Relaxed surfaces of Mn6SbIn (P-6m2)

Miller indices refer to the conventional cell with roughly a = 5.8 Å, c = 4.6 Å. A slab's termination, or an adsorbate's site, needn't be the most stable one. Unless it was free, the lattice is the bulk crystal's, which may come from another functional.

A (10-10) slab (3 In, 18 Mn and 3 Sb atoms, net moment 24.3 μB), relaxed in r2SCAN with the first 8 atoms held:
24
Lattice="4.6204 0 0 0 5.7993 0 0 0 27.7744" pbc="T T F"
Mn 2.31 0.075 12.247
In 2.31 2.939 12.204
Mn 0 1.384 13.106
Mn 0 4.374 13.099
Mn 2.31 4.547 14.636
Mn 2.31 1.48 14.669
Mn 0 5.795 15.549
Sb 0 2.937 15.57
In 2.31 0.018 7.082
Mn 2.31 2.945 7.319
Mn 0 1.391 8.017
Mn 0 4.27 8.048
Mn 2.31 1.582 9.589
Mn 2.31 4.399 9.682
Sb 0 0.01 10.541
Mn 0 2.866 10.494
In 2.31 0.085 17.216
Mn 2.31 3.012 17.326
Mn 0 1.446 18.137
Mn 0 4.323 18.144
Mn 2.31 1.727 19.721
Mn 2.31 4.56 19.755
Mn 0 3.021 20.457
Sb 0 0.125 20.747

A (0001) slab (3 In, 18 Mn and 3 Sb atoms, net moment 23.9 μB), relaxed in r2SCAN with the first 8 atoms held:
24
Lattice="5.7993 0 0 -2.8787 5.0343 0 0 0 25.8911" pbc="T T F"
Mn -0.033 1.638 11.79
In 2.902 1.681 11.79
Mn -1.584 4.283 11.79
Mn 1.482 4.25 11.79
Mn 1.467 0.786 14.101
Mn 4.457 0.779 14.101
Sb 0.025 3.35 14.101
Mn 2.966 3.37 14.101
In 2.883 1.692 6.99
Mn -0.031 1.689 7.136
Mn 1.439 4.223 7.136
Mn -1.515 4.243 7.176
Mn 4.409 0.807 9.445
Mn 1.455 0.805 9.455
Sb 0.023 3.351 9.509
Mn 2.944 3.371 9.455
Mn -0.005 1.655 16.421
In 2.913 1.674 16.386
Mn -1.526 4.25 16.447
Mn 1.481 4.217 16.421
Mn 4.491 0.759 18.613
Mn 1.54 0.789 18.709
Mn 3 3.306 18.709
Sb 0.129 3.289 18.932

A (11-20) slab (4 In, 24 Mn and 4 Sb atoms, net moment 34.3 μB), relaxed in r2SCAN:
32
Lattice="4.6204 0 0 0 10.0325 0 0 0 25.903" pbc="T T F"
Mn 2.31 5.852 7.335
Mn 0 4.209 7.377
Sb 0 1.687 8.469
In 2.31 8.357 8.541
Mn 2.31 3.496 8.631
Mn 0 6.558 8.653
Mn 2.31 0.868 9.993
Mn 0 9.197 9.95
Mn 0 4.086 10.142
Mn 2.31 5.841 10.1
Mn 0 1.541 11.443
Mn 2.31 8.514 11.438
Sb 0 6.681 11.523
In 2.31 3.339 11.571
Mn 2.31 0.834 12.849
Mn 0 9.176 12.842
Mn 0 4.159 13.061
Mn 2.31 5.85 13.054
In 2.31 8.355 14.332
Sb 0 1.664 14.38
Mn 2.31 3.497 14.465
Mn 0 6.557 14.46
Mn 2.31 0.825 15.803
Mn 0 9.102 15.761
Mn 2.31 5.884 15.91
Mn 0 4.181 15.953
Mn 0 1.542 17.25
Mn 2.31 8.512 17.272
In 2.31 3.34 17.362
Sb 0 6.703 17.434
Mn 0 9.225 18.526
Mn 2.31 0.836 18.568

A (21-30) slab (6 In, 36 Mn and 6 Sb atoms, net moment 50.6 μB), relaxed in r2SCAN with the first 22 atoms held:
48
Lattice="4.6204 0 0 0 15.3275 0 0 0 26.9566" pbc="T T F"
Mn 2.31 7.152 10.98
Sb 0 13.136 11.248
Mn 0 5.455 11.291
Mn 2.31 2.206 11.824
In 2.31 9.871 11.88
Mn 0 0.515 12.168
Mn 0 8.106 12.221
Mn 2.31 5.113 12.8
Mn 2.31 12.63 12.884
Sb 0 3.286 13.153
Mn 0 10.932 13.196
Mn 2.31 7.684 13.729
In 2.31 0.021 13.784
Mn 0 5.993 14.072
Mn 0 13.584 14.126
Mn 2.31 10.591 14.705
Mn 2.31 2.78 14.789
Mn 0 1.082 15.101
Sb 0 8.764 15.058
Mn 2.31 13.161 15.633
In 2.31 5.499 15.689
Mn 0 11.47 15.977
Mn 2.31 11.6 7.306
Mn 0 9.968 7.665
In 2.31 14.324 8.018
Mn 0 12.546 8.435
Mn 2.31 9.474 9.01
Mn 2.31 1.65 9.139
Sb 0 7.684 9.267
Mn 0 15.292 9.37
In 2.31 4.407 9.934
Mn 2.31 12.09 10.006
Mn 0 2.638 10.324
Mn 0 10.358 10.384
Mn 2.31 14.95 10.882
Mn 0 3.739 16.038
Mn 2.31 0.692 16.649
Mn 2.31 8.196 16.599
Mn 0 6.446 16.941
Sb 0 14.305 17.066
Mn 2.31 3.375 17.579
In 2.31 10.972 17.593
Mn 0 1.728 17.793
Mn 0 9.175 17.879
Mn 2.31 6.196 18.509
Sb 0 4.293 18.973
Mn 2.31 8.743 19.299
Mn 0 7.076 19.598
